Relaxed structures from a DFT study of Cl on O's site in amorphous InGaZnO4 (cooled at 3 K/ps)

They can include metastable forms and reference structures, such as a clean host or a free molecule. Learned potentials proposed many of the starting structures, and made any amorphous part.

A periodic cell (1 Cl, 24 Ga, 24 In, 95 O and 24 Zn atoms, charge +1), relaxed in r2SCAN:
168
Lattice="12.899 0 0 0 12.899 0 0 0 12.899" pbc="T T T"
O 1.809 2.892 0.23
O 5.24 3.845 0.23
O 5.506 6.616 0.255
O 7.899 4.614 0.353
O 11.032 8.745 0.387
O 2.299 7.795 0.486
O 8.12 8.072 0.573
O 0.176 5.312 0.794
Ga 9.79 7.444 0.798
O 8.639 10.981 0.767
Zn 2.094 0.919 1.042
O 6.915 1.69 1.143
Zn 3.556 3.575 1.15
Ga 6.286 5.133 1.121
O 3.35 10.288 1.125
In 4.41 8.346 1.166
Zn 1.506 9.636 1.179
In 8.415 0.188 1.348
Ga 5.22 1.08 1.315
In 9.92 4.522 1.262
Zn 10.361 10.226 1.409
In 0.049 3.32 1.454
O 5.331 12.13 1.628
Ga 11.557 0.195 1.678
In 1.714 6.253 1.779
Zn 7.575 9.496 1.894
O 0.182 1.247 2.028
O 3.667 1.8 2.004
O 10.122 1.241 2.144
O 10.152 6.479 2.323
Ga 3.74 11.497 2.424
O 2.723 4.616 2.483
O 11.271 11.486 2.518
O 5.825 9.023 2.62
O 2.24 12.523 2.708
O 11.394 3.928 2.779
O 3.34 7.347 2.845
O 5.811 5.312 2.863
O 9.265 9.383 2.976
Cl 8.446 3.892 3.139
O 1.247 9.634 3.067
O 8.078 12.179 3.228
Zn 11.816 5.756 3.454
O 0.678 6.814 3.512
Ga 1.038 0.703 3.655
O 5.534 1.292 3.665
Zn 10.292 2.295 3.744
In 3.939 5.572 3.934
Zn 9.811 7.792 3.885
Zn 6.29 12.361 3.928
Ga 2.022 8.194 3.981
Ga 3.772 1.94 4.064
O 1.873 2.229 4.072
In 9.736 11.203 4.061
O 4.573 11.255 4.086
Zn 7.015 2.244 4.245
Ga 5.092 9.386 4.253
In 7.002 5.54 4.516
In 0.191 10.468 4.629
O 12.73 12.588 4.575
O 4.032 3.599 4.93
O 8.743 1.904 5.036
O 11.206 6.891 4.997
O 3.498 8.859 4.964
O 11.127 9.934 5.05
O 8.343 6.981 5.072
O 11.484 2.071 5.261
O 0.048 4.558 5.327
Zn 1.865 3.73 5.375
O 5.312 6.46 5.436
O 6.443 9.437 5.48
Zn 3.372 11.923 5.548
O 6.866 3.743 5.554
O 2.442 5.803 5.588
O 3.547 0.896 5.733
O 0.993 8.56 5.688
In 0.315 6.585 5.827
O 6.961 12.499 5.811
Ga 11.662 0.376 5.932
O 10.01 12.415 5.873
O 1.602 11.174 6.111
Ga 8.479 0.515 6.214
Ga 11.69 3.611 6.188
Zn 6.739 7.733 6.209
Zn 9.807 6.493 6.312
Zn 5.221 3.386 6.453
O 10.075 4.539 6.461
Zn 8.456 3.367 6.589
In 2.648 9.355 6.845
Zn 11.026 9.391 6.833
In 6.315 10.921 6.923
O 4.207 10.897 6.997
In 3.834 6.046 7.096
O 1.855 2.918 7.212
Ga 3.017 1.522 7.401
O 12.529 0.49 7.524
O 7.964 1.602 7.66
O 5.325 4.783 7.82
O 7.389 7.072 7.835
O 10.269 7.861 7.762
O 0.035 6.26 7.921
O 3.683 7.897 7.906
O 4.673 2.251 8.046
O 11.951 3.41 8.045
O 11.892 10.593 8.004
In 0.822 11.791 8.052
O 7.794 10.218 8.218
O 8.423 4.18 8.515
In 0.967 4.411 8.493
Zn 10.413 4.608 8.468
Zn 6.215 1.102 8.595
O 2.745 0.164 8.681
O 5.79 12.151 8.731
O 2.947 5.027 8.815
O 2.232 10.371 8.766
Ga 3.999 11.371 8.844
Zn 11.821 1.618 8.907
In 8.578 8.335 8.933
In 6.767 5.556 9.129
Zn 11.773 7.264 9.113
Ga 4.297 3.767 9.231
Ga 8.529 2.546 9.393
O 5.12 9.805 9.403
Ga 4.278 8.202 9.617
O 9.98 1.435 9.662
Ga 6.759 10.627 9.748
Ga 11.308 10.722 9.737
O 10.812 5.64 10.022
O 0.099 11.57 10.242
O 7.14 1.651 10.267
O 5.383 6.943 10.338
O 11.402 8.903 10.255
O 3.152 2.746 10.441
O 5.723 4.168 10.42
O 8.068 6.552 10.527
O 9.836 11.431 10.511
O 0.567 4.255 10.551
Zn 8.499 0.07 10.691
O 12.518 1.567 10.697
O 2.788 8.405 10.7
O 7.843 9.217 10.656
O 3.672 11.546 10.796
In 3.245 0.739 10.92
In 1.927 10.353 10.879
O 8.982 3.53 11.091
Ga 9.249 5.339 11.123
O 7.02 11.68 11.248
O 0.206 7.122 11.395
Ga 2.026 3.758 11.503
Ga 0.049 0.018 11.555
In 10.631 1.854 11.711
Zn 4.784 5.391 11.662
Ga 2.046 7.076 11.695
In 12.146 5.247 11.782
Zn 8.701 10.53 11.835
O 2.834 5.417 11.894
In 6.775 7.814 11.852
Ga 12.218 8.684 11.899
O 1.745 0.038 12.241
In 7.114 2.752 12.172
O 4.733 0.661 12.388
O 8.828 1.055 12.363
O 0.596 9.913 12.405
In 5.201 11.421 12.43
O 10.243 5.999 12.568
O 5.525 9.374 12.567
O 11.563 0.046 12.755
O 11.311 3.452 12.878

A periodic cell (1 Cl, 24 Ga, 24 In, 95 O and 24 Zn atoms, charge +1), relaxed in HSE06:
168
Lattice="12.899 0 0 0 12.899 0 0 0 12.899" pbc="T T T"
O 1.803 2.909 0.234
O 5.263 3.837 0.228
O 5.529 6.612 0.266
O 7.91 4.579 0.399
O 11.031 8.75 0.373
O 2.321 7.769 0.494
O 8.132 8.092 0.548
O 0.189 5.306 0.791
Ga 9.793 7.448 0.773
O 8.649 10.992 0.759
Zn 2.093 0.937 1.041
O 6.915 1.655 1.135
Zn 3.566 3.566 1.149
Ga 6.29 5.121 1.13
Ga 5.212 1.064 1.25
In 4.422 8.34 1.184
Zn 1.518 9.62 1.188
O 3.354 10.249 1.179
In 9.921 4.529 1.258
In 8.425 0.178 1.355
In 0.031 3.32 1.429
Zn 10.362 10.224 1.414
O 5.31 12.125 1.583
Ga 11.557 0.204 1.678
In 1.724 6.243 1.784
Zn 7.587 9.498 1.894
O 0.177 1.262 2.032
O 3.693 1.79 1.987
O 10.118 1.235 2.15
O 10.149 6.49 2.299
Ga 3.748 11.506 2.42
O 2.762 4.635 2.473
O 11.259 11.502 2.514
O 5.835 9.02 2.628
O 2.243 12.524 2.691
O 11.396 3.941 2.753
O 5.821 5.308 2.871
O 3.34 7.348 2.859
O 9.273 9.392 2.984
O 1.2 9.613 3.074
Cl 8.477 3.927 3.174
O 8.083 12.167 3.224
Zn 11.819 5.775 3.426
O 0.688 6.8 3.505
Ga 1.049 0.702 3.642
O 5.54 1.3 3.702
Zn 10.284 2.294 3.748
In 3.942 5.574 3.938
Zn 9.788 7.773 3.869
Ga 2.02 8.196 3.98
Zn 6.305 12.386 3.951
Ga 3.788 1.937 4.075
O 1.897 2.215 4.066
In 9.745 11.211 4.055
O 4.585 11.274 4.077
Zn 7.015 2.284 4.24
Ga 5.092 9.405 4.249
In 6.989 5.547 4.524
In 0.194 10.463 4.641
O 12.755 12.59 4.577
O 4.031 3.6 4.932
O 3.489 8.897 4.948
O 8.732 1.912 5.044
O 11.212 6.891 4.983
O 8.333 6.974 5.075
O 11.135 9.969 5.067
O 11.477 2.076 5.266
O 0.058 4.551 5.344
Zn 1.871 3.713 5.383
O 5.302 6.457 5.432
O 6.419 9.44 5.496
O 6.871 3.765 5.566
O 2.449 5.804 5.585
Zn 3.374 11.918 5.553
O 3.535 0.89 5.745
O 1.007 8.538 5.69
In 0.319 6.573 5.816
O 6.984 12.482 5.827
Ga 11.672 0.38 5.919
O 10.015 12.434 5.853
O 1.597 11.158 6.117
Ga 8.484 0.523 6.217
Ga 11.692 3.614 6.193
Zn 6.719 7.729 6.206
Zn 9.82 6.494 6.295
Zn 5.219 3.406 6.457
O 10.082 4.543 6.476
Zn 8.454 3.369 6.601
In 2.654 9.351 6.838
Zn 11.001 9.418 6.847
In 6.305 10.925 6.926
O 4.205 10.894 7.004
In 3.815 6.049 7.099
O 1.854 2.912 7.226
Ga 3.021 1.522 7.41
O 12.523 0.47 7.519
O 7.969 1.599 7.67
O 5.304 4.803 7.817
O 7.351 7.074 7.847
O 10.241 7.875 7.765
O 0.021 6.249 7.905
O 3.678 7.897 7.903
O 4.673 2.259 8.049
O 11.953 3.402 8.044
O 11.885 10.598 8.022
In 0.811 11.776 8.045
O 7.771 10.21 8.214
O 8.422 4.18 8.53
In 0.956 4.411 8.494
Zn 10.418 4.592 8.476
Zn 6.216 1.105 8.615
O 2.753 0.162 8.688
O 5.781 12.15 8.733
O 2.927 5.022 8.798
O 2.221 10.372 8.754
Ga 3.989 11.373 8.846
Zn 11.816 1.606 8.901
In 8.54 8.331 8.916
In 6.748 5.556 9.133
Zn 11.759 7.266 9.098
Ga 4.277 3.773 9.225
Ga 8.521 2.55 9.408
O 5.103 9.81 9.412
Ga 4.27 8.203 9.614
O 9.975 1.449 9.676
Ga 6.746 10.622 9.741
Ga 11.317 10.718 9.755
O 10.818 5.641 10.022
O 7.143 1.662 10.289
O 5.38 6.962 10.347
O 11.44 8.904 10.258
O 0.105 11.567 10.252
O 3.141 2.738 10.438
O 5.694 4.188 10.396
O 8.052 6.54 10.529
O 9.841 11.422 10.516
O 0.565 4.259 10.552
O 7.829 9.204 10.641
Zn 8.507 0.071 10.707
O 12.505 1.558 10.692
O 2.77 8.39 10.683
O 3.646 11.534 10.799
In 3.236 0.733 10.905
In 1.921 10.331 10.855
O 8.975 3.542 11.1
Ga 9.258 5.346 11.104
O 7.018 11.668 11.238
O 0.214 7.112 11.423
Ga 2.024 3.758 11.499
Ga 0.056 0.023 11.553
In 10.641 1.854 11.709
Zn 4.792 5.391 11.671
Ga 2.053 7.068 11.703
In 12.152 5.25 11.786
In 6.765 7.82 11.85
Zn 8.692 10.516 11.827
O 2.84 5.41 11.877
Ga 12.236 8.677 11.904
O 1.746 0.075 12.233
In 7.167 2.741 12.204
O 4.737 0.642 12.341
O 8.846 1.064 12.375
O 0.623 9.894 12.4
In 5.199 11.409 12.403
O 10.239 5.993 12.56
O 5.511 9.37 12.571
O 11.58 0.065 12.759
O 11.304 3.458 12.867

A periodic cell (1 Cl, 24 Ga, 24 In, 95 O and 24 Zn atoms, charge -1), relaxed in r2SCAN:
168
Lattice="12.899 0 0 0 12.899 0 0 0 12.899" pbc="T T T"
O 11.277 3.392 0.135
O 8.488 8.399 0.101
O 1.721 2.88 0.201
O 5.061 3.737 0.166
O 5.468 6.487 0.24
O 2.345 7.762 0.495
O 11.215 8.672 0.497
O 0.162 5.318 0.833
Ga 9.859 7.416 0.803
O 8.73 11.082 0.763
Zn 1.987 0.885 1.045
Ga 6.239 4.928 1.048
Zn 3.432 3.493 1.111
O 3.338 10.241 1.107
In 4.452 8.322 1.173
Zn 1.51 9.57 1.187
In 8.424 0.233 1.383
Ga 5.173 1.076 1.45
O 6.887 1.736 1.368
Zn 10.384 10.161 1.392
In 12.894 3.328 1.496
O 5.206 12.119 1.497
Ga 11.616 0.086 1.671
In 9.725 4.393 1.736
In 1.76 6.209 1.764
O 0.193 1.205 2.03
O 3.526 1.717 1.956
Cl 7.441 6.867 2.236
Zn 7.569 10.023 2.158
O 10.172 1.022 2.256
O 10.34 6.625 2.405
Ga 3.693 11.442 2.414
O 2.767 4.58 2.492
O 11.417 11.362 2.518
O 5.794 9.288 2.564
O 5.962 4.427 2.841
O 3.459 7.274 2.845
O 2.176 12.429 2.784
O 11.555 3.925 3.02
O 9.293 9.437 3.011
O 1.318 9.569 3.081
O 7.893 11.891 3.138
Zn 11.892 5.871 3.401
Zn 6.89 2.637 3.469
O 0.787 6.766 3.539
O 5.411 1.304 3.573
Ga 1.02 0.695 3.675
Zn 10.212 2.41 3.669
In 4.024 5.443 3.919
Zn 9.823 7.816 3.924
Ga 2.105 8.128 4.006
In 9.796 11.254 4.018
Zn 6.246 12.487 3.98
Ga 3.709 1.912 4.103
O 1.83 2.234 4.103
O 4.556 11.298 4.074
O 8.447 1.826 4.317
In 7.178 5.525 4.289
Ga 5.122 9.44 4.251
In 0.22 10.491 4.564
O 12.679 12.645 4.612
O 4.002 3.545 5.002
O 11.305 6.925 5.047
O 3.559 8.847 4.97
O 11.177 10.023 5.089
O 5.441 6.378 5.239
O 8.441 6.953 5.159
O 11.136 2.14 5.419
O 7.003 3.776 5.383
Zn 1.874 3.686 5.482
O 2.508 5.814 5.536
O 6.471 9.416 5.482
Zn 3.351 11.905 5.528
O 3.507 0.868 5.737
O 0.111 4.502 5.694
O 1.053 8.551 5.687
O 9.87 12.562 5.698
Ga 8.362 0.792 5.837
O 6.859 12.637 5.817
Ga 11.558 0.432 5.931
In 0.364 6.577 5.877
Zn 6.787 7.651 6.138
O 1.59 11.177 6.104
Ga 11.576 3.639 6.346
Zn 5.387 3.422 6.362
Zn 9.926 6.52 6.371
O 10.033 4.618 6.631
Zn 8.351 3.634 6.697
In 2.669 9.365 6.846
Zn 11.089 9.413 6.843
In 6.359 10.965 6.87
O 4.234 10.906 6.973
In 3.844 6.045 7.072
O 1.833 2.846 7.299
Ga 3.058 1.512 7.414
O 8.029 1.743 7.43
O 12.466 0.5 7.509
O 5.348 4.8 7.754
O 10.318 7.919 7.772
O 7.313 7.096 7.872
O 3.723 7.901 7.883
O 4.723 2.263 7.968
O 0.17 6.349 7.974
O 11.882 10.649 8.031
In 0.806 11.819 8.036
O 11.827 3.406 8.203
O 7.825 10.28 8.164
Zn 6.307 1.106 8.42
In 0.893 4.406 8.504
O 8.312 4.163 8.598
O 2.808 0.159 8.7
O 2.922 5.004 8.742
O 5.824 12.17 8.698
In 8.587 8.378 8.821
O 2.257 10.416 8.766
Ga 4.025 11.412 8.82
Zn 11.715 1.563 8.933
Zn 10.317 4.596 8.869
Ga 4.251 3.745 9.152
In 6.728 5.554 9.173
Zn 11.853 7.255 9.183
Ga 8.589 2.471 9.377
O 5.087 9.843 9.407
Ga 4.276 8.217 9.615
O 9.885 1.168 9.66
Ga 6.771 10.615 9.708
Ga 11.352 10.708 9.788
O 7.127 1.645 10.144
O 10.87 5.876 10.129
O 0.137 11.615 10.237
O 5.327 6.919 10.33
O 11.566 8.928 10.273
O 3.079 2.744 10.4
O 5.614 4.109 10.38
O 7.72 9.119 10.505
O 0.483 4.291 10.569
O 9.843 11.218 10.639
O 12.443 1.59 10.709
O 7.971 6.336 10.694
O 2.763 8.406 10.681
O 9.512 3.526 10.786
Zn 8.624 12.807 10.774
In 1.966 10.387 10.883
O 3.735 11.597 10.852
In 3.333 0.785 10.957
O 7.056 11.597 11.254
Ga 0.058 0.064 11.54
Ga 1.936 3.757 11.482
O 0.211 7.077 11.497
Ga 8.86 5.045 11.591
Zn 4.72 5.349 11.624
Ga 2.035 7.063 11.694
In 10.579 1.885 11.776
In 11.975 5.22 11.848
O 2.789 5.393 11.872
In 6.794 7.735 11.852
Ga 12.293 8.672 11.936
Zn 8.72 10.17 11.924
In 6.631 2.435 12.069
O 1.776 0.064 12.212
O 4.999 0.887 12.308
O 8.697 1.096 12.358
O 0.656 9.941 12.412
In 5.27 11.361 12.396
O 5.509 9.286 12.518
O 11.574 0.024 12.746
O 7.636 4.271 12.832
O 10.058 5.78 12.813

A periodic cell (1 Cl, 24 Ga, 24 In, 95 O and 24 Zn atoms, charge -1), relaxed in HSE06:
168
Lattice="12.899 0 0 0 12.899 0 0 0 12.899" pbc="T T T"
O 11.304 3.396 0.092
O 8.486 8.384 0.075
O 1.719 2.904 0.219
O 5.061 3.733 0.164
O 5.488 6.487 0.249
O 2.363 7.739 0.511
O 11.193 8.69 0.463
O 0.177 5.32 0.847
Ga 9.862 7.414 0.774
O 8.719 11.076 0.751
Zn 1.982 0.913 1.037
Ga 6.25 4.913 1.037
Zn 3.438 3.491 1.13
In 4.467 8.318 1.194
Zn 1.521 9.555 1.199
O 3.343 10.197 1.171
O 6.887 1.691 1.322
In 8.442 0.226 1.358
Ga 5.173 1.061 1.429
Zn 10.377 10.165 1.398
In 12.868 3.335 1.475
O 5.185 12.109 1.46
Ga 11.61 0.109 1.666
In 9.7 4.432 1.78
In 1.77 6.204 1.78
O 3.539 1.709 1.947
O 0.19 1.219 2.033
O 10.165 1.05 2.229
Cl 7.466 6.865 2.22
Zn 7.575 10.037 2.17
O 10.36 6.654 2.385
Ga 3.7 11.447 2.416
O 2.82 4.614 2.499
O 11.381 11.396 2.512
O 5.809 9.274 2.582
O 6.012 4.412 2.824
O 2.183 12.428 2.773
O 3.453 7.293 2.866
O 11.557 3.935 3.002
O 9.296 9.453 3.026
O 1.258 9.558 3.094
O 7.914 11.909 3.124
Zn 11.9 5.883 3.388
Zn 6.899 2.645 3.475
O 5.42 1.307 3.559
O 0.805 6.755 3.551
Ga 1.033 0.693 3.658
Zn 10.208 2.408 3.668
Zn 9.803 7.804 3.906
In 4.011 5.473 3.956
Ga 2.093 8.145 4.008
In 9.802 11.264 4.017
Zn 6.265 12.497 3.975
Ga 3.73 1.915 4.115
O 1.856 2.215 4.108
O 4.57 11.309 4.068
O 8.445 1.836 4.341
In 7.181 5.527 4.261
Ga 5.119 9.447 4.255
In 0.222 10.494 4.59
O 12.702 12.649 4.609
O 4.005 3.553 4.999
O 11.313 6.926 5.044
O 3.54 8.886 4.962
O 8.439 6.943 5.148
O 11.185 10.057 5.102
O 5.461 6.379 5.19
O 11.148 2.148 5.418
O 7.014 3.809 5.392
Zn 1.864 3.664 5.488
O 6.443 9.409 5.506
Zn 3.36 11.906 5.531
O 2.511 5.813 5.565
O 3.522 0.87 5.747
O 0.108 4.5 5.687
O 1.061 8.537 5.705
O 9.882 12.577 5.681
Ga 8.365 0.788 5.845
O 6.887 12.606 5.808
Ga 11.571 0.439 5.913
In 0.362 6.568 5.876
Zn 6.771 7.627 6.124
O 1.591 11.173 6.111
Zn 5.386 3.484 6.36
Ga 11.576 3.646 6.35
Zn 9.928 6.519 6.357
Zn 8.356 3.629 6.705
O 10.04 4.622 6.656
In 2.672 9.37 6.844
Zn 11.078 9.428 6.849
In 6.346 10.967 6.868
O 4.23 10.905 6.978
In 3.761 6.038 7.146
O 1.838 2.847 7.312
Ga 3.071 1.52 7.42
O 8.016 1.738 7.428
O 12.463 0.478 7.499
O 5.307 4.84 7.762
O 10.295 7.933 7.771
O 7.3 7.089 7.871
O 3.7 7.908 7.899
O 4.721 2.287 7.972
O 0.168 6.323 7.964
O 11.89 10.646 8.04
In 0.798 11.808 8.032
O 11.827 3.393 8.2
O 7.805 10.285 8.156
Zn 6.297 1.116 8.433
In 0.87 4.387 8.524
O 8.294 4.157 8.605
O 2.827 0.166 8.706
O 5.817 12.172 8.691
O 2.888 4.984 8.779
In 8.555 8.39 8.785
O 2.252 10.428 8.761
Ga 4.02 11.421 8.82
Zn 11.687 1.544 8.913
Zn 10.31 4.581 8.886
Ga 4.235 3.741 9.167
In 6.717 5.557 9.174
Zn 11.85 7.241 9.176
Ga 8.567 2.472 9.394
O 5.074 9.854 9.412
O 9.857 1.164 9.643
Ga 4.269 8.229 9.625
Ga 6.762 10.612 9.7
Ga 11.377 10.687 9.796
O 10.89 5.864 10.135
O 7.098 1.68 10.157
O 0.148 11.609 10.242
O 5.324 6.939 10.332
O 11.63 8.919 10.266
O 3.079 2.733 10.417
O 5.594 4.134 10.369
O 7.709 9.105 10.482
O 0.486 4.277 10.583
O 9.861 11.179 10.633
O 12.413 1.564 10.686
O 7.948 6.309 10.708
O 2.751 8.401 10.682
O 9.518 3.526 10.773
Zn 8.67 12.777 10.778
In 1.964 10.374 10.867
O 3.72 11.589 10.866
In 3.332 0.777 10.956
O 7.056 11.591 11.237
Ga 0.059 0.066 11.534
Ga 1.945 3.76 11.491
O 0.219 7.062 11.531
Ga 8.852 5.028 11.599
Zn 4.725 5.362 11.634
Ga 2.04 7.061 11.712
In 10.585 1.894 11.765
In 6.79 7.734 11.844
In 11.981 5.214 11.854
O 2.795 5.394 11.864
Ga 12.314 8.663 11.941
Zn 8.718 10.145 11.914
In 6.607 2.429 12.072
O 1.772 0.1 12.201
O 4.992 0.882 12.288
O 8.739 1.071 12.342
O 0.684 9.921 12.409
In 5.281 11.352 12.374
O 5.508 9.284 12.53
O 11.593 0.03 12.749
O 7.62 4.244 12.806
O 10.054 5.768 12.812

A periodic cell (24 Ga, 24 In, 96 O and 24 Zn atoms), relaxed in r2SCAN:
168
Lattice="12.899 0 0 0 12.899 0 0 0 12.899" pbc="T T T"
O 11.22 3.454 0.046
O 1.778 2.904 0.234
O 5.209 3.818 0.184
O 5.477 6.612 0.226
O 7.864 4.593 0.302
O 11.028 8.716 0.431
O 2.288 7.782 0.499
O 8.112 8.079 0.578
O 0.21 5.295 0.813
Ga 9.769 7.416 0.843
O 8.647 10.984 0.754
Zn 2.064 0.933 1.048
Zn 3.533 3.55 1.122
Ga 6.255 5.109 1.054
O 3.339 10.287 1.133
O 6.929 1.728 1.162
In 4.408 8.356 1.162
Zn 1.502 9.62 1.188
In 8.424 0.199 1.343
Ga 5.231 1.1 1.317
Zn 10.367 10.234 1.41
In 12.861 3.322 1.46
In 9.71 4.452 1.473
O 5.309 12.146 1.591
Ga 11.528 0.247 1.702
In 1.76 6.221 1.806
Zn 7.583 9.52 1.893
O 0.176 1.269 2.044
O 3.656 1.782 1.988
O 10.095 1.3 2.145
O 10.07 6.497 2.409
Ga 3.738 11.508 2.419
O 2.86 4.644 2.491
O 11.249 11.523 2.515
O 5.831 9.049 2.604
O 2.219 12.513 2.704
O 11.378 3.984 2.83
O 5.926 5.304 2.814
O 3.373 7.36 2.849
O 9.271 9.421 2.985
O 8.525 3.877 3.124
O 1.235 9.621 3.074
O 8.052 12.179 3.205
Zn 11.808 5.814 3.446
O 0.688 6.813 3.502
O 5.606 1.408 3.613
Ga 1.052 0.725 3.666
Zn 10.137 2.505 3.726
Zn 7.181 2.504 3.815
In 4.092 5.592 3.928
Zn 9.884 7.884 3.937
Ga 2.04 8.184 3.986
Zn 6.29 12.484 3.953
Ga 3.819 1.97 4.058
O 1.905 2.244 4.067
In 9.725 11.239 4.059
O 4.599 11.285 4.071
In 7.434 5.398 4.196
Ga 5.116 9.404 4.248
In 0.196 10.485 4.628
O 12.734 12.611 4.578
O 4.031 3.616 4.946
O 8.689 1.921 4.957
O 11.256 6.929 5.031
O 8.418 6.974 5.043
O 3.506 8.896 4.952
O 11.126 9.945 5.049
O 11.426 2.113 5.23
Zn 1.916 3.763 5.372
O 6.928 3.803 5.419
O 0.09 4.558 5.386
O 5.38 6.377 5.409
O 6.451 9.366 5.489
Zn 3.387 11.919 5.535
O 2.47 5.853 5.557
O 3.584 0.891 5.699
O 1 8.569 5.69
O 9.981 12.446 5.845
O 6.945 12.46 5.813
Ga 11.626 0.427 5.895
In 0.354 6.582 5.853
Ga 8.429 0.555 6.129
Zn 6.763 7.575 6.093
O 1.609 11.19 6.105
Ga 11.696 3.616 6.195
Zn 9.848 6.5 6.334
Zn 5.336 3.462 6.376
Zn 8.444 3.377 6.517
O 10.084 4.553 6.464
In 2.649 9.361 6.842
Zn 11.063 9.38 6.833
In 6.32 10.864 6.907
In 3.89 6.063 7.045
O 4.21 10.89 6.988
O 1.847 2.901 7.203
Ga 3.053 1.54 7.361
O 12.484 0.492 7.505
O 7.951 1.616 7.608
O 5.354 4.785 7.812
O 7.414 7.066 7.813
O 10.288 7.869 7.781
O 3.652 7.891 7.908
O 4.698 2.271 7.995
O 0.028 6.259 7.95
O 11.922 10.58 8.013
In 0.822 11.823 8.035
O 11.937 3.415 8.061
O 7.8 10.225 8.223
Zn 6.209 1.09 8.529
O 8.417 4.168 8.482
In 0.969 4.403 8.497
Zn 10.395 4.607 8.502
O 2.764 0.179 8.652
O 5.789 12.14 8.716
O 2.957 5.024 8.763
O 2.227 10.395 8.764
Ga 3.995 11.385 8.833
Zn 11.791 1.615 8.902
In 8.569 8.339 8.912
In 6.792 5.553 9.115
Ga 4.304 3.769 9.186
Zn 11.761 7.233 9.164
Ga 8.509 2.532 9.348
O 5.099 9.806 9.407
Ga 4.251 8.201 9.614
O 9.951 1.413 9.652
Ga 6.745 10.623 9.738
Ga 11.326 10.715 9.742
O 10.764 5.628 10.084
O 7.122 1.627 10.217
O 0.099 11.599 10.25
O 5.373 6.948 10.316
O 11.41 8.905 10.279
O 3.132 2.764 10.421
O 5.719 4.161 10.4
O 9.844 11.416 10.504
Zn 8.508 0.058 10.648
O 0.539 4.283 10.566
O 8.044 6.521 10.567
O 7.837 9.206 10.646
O 12.475 1.594 10.701
O 2.756 8.406 10.701
O 3.665 11.566 10.798
In 3.259 0.764 10.918
In 1.914 10.368 10.877
O 8.95 3.495 11.067
Ga 9.195 5.304 11.233
O 7.023 11.671 11.234
O 0.172 7.102 11.43
Ga 2 3.766 11.503
Ga 0.033 0.055 11.561
Zn 4.762 5.398 11.61
In 10.583 1.882 11.721
Ga 2.014 7.075 11.707
In 12.091 5.225 11.844
In 6.766 7.814 11.848
Zn 8.698 10.523 11.825
O 2.823 5.423 11.873
Ga 12.205 8.675 11.931
In 7.062 2.709 12.122
O 1.741 0.072 12.23
O 8.789 1.025 12.337
O 4.792 0.71 12.351
O 0.59 9.91 12.413
In 5.209 11.438 12.412
O 5.509 9.38 12.549
O 10.2 5.943 12.67
O 11.557 0.084 12.774
